Relaxed structures: R32 Ni3S2(10-11) on P-6m2 WC(10-10)

1 cell of Ni3S2(10-11) on 2 of WC(10-10), with [01-1-1] along [1-213]; the film is strained by +1.7% and +0.1% in the plane and −0.8% along its normal. The learned potential PET-MAD placed the film on the substrate, for up to three pairs of terminations. DFT then relaxed up to 6 Å on each side of the interface, with the rest of the substrate held and the rest of the film rigid, and the same atoms of each slab alone.

The strained slab of R32 Ni3S2(10-11) alone (9 Ni and 6 S atoms), relaxed in r2SCAN+rVV10:
15
Lattice="2.8329 2.9049 0 -2.8329 2.9049 0 0 0 23.04" pbc="T T F"
S 1.177 1.494 6.502
Ni 1.999 3.544 6.642
Ni -0.289 2.878 7.493
S 1.138 4.297 8.505
Ni 1.848 2.078 8.577
Ni 1.839 3.618 10.501
S 1.112 1.447 10.551
Ni -0.326 2.886 11.523
Ni 1.837 2.159 12.537
S 1.109 4.338 12.487
S 1.129 1.485 14.525
Ni 1.834 3.701 14.453
Ni -0.296 2.9 15.546
Ni 2.002 2.243 16.39
S 1.162 4.283 16.521
